Relaxed crystal structures

SrNb2V2O11 (Cm), relaxed in r2SCAN+U:
{"group": "Cm", "cell": {"a": 9.526, "b": 5.553, "c": 9.502, "beta": 109.21}, "sites": [["Sr", "2a", 0, 0, 0], ["Nb", "2a", 0.0869, 0, 0.3897], ["Nb", "2a", 0.8275, 0, 0.6115], ["V", "2a", 0.3662, 0, 0.1852], ["V", "2a", 0.5737, 0, 0.8155], ["O", "2a", 0.233, 0, 0.272], ["O", "2a", 0.2716, 0, 1.0066], ["O", "2a", 0.5983, 0, -0.0059], ["O", "2a", 0.7468, 0, 0.7897], ["O", "2a", 0.9266, 0, 0.4683], ["O", "4b", 0.1919, 0.2506, 0.5167], ["O", "4b", 0.4748, 0.2593, 0.2262], ["O", "4b", 0.4744, 0.2593, 0.7443]]}

HfV2O6 (P42/mnm), relaxed in HSE06:
{"group": "P4_2/mnm", "cell": {"a": 4.571, "c": 9.138}, "sites": [["Hf", "2a", 0, 0, 0], ["V", "4e", 0, 0, 0.337], ["O", "4f", 0.3155, 0.3155, 0], ["O", "8j", 0.2889, 0.2889, 0.3265]]}
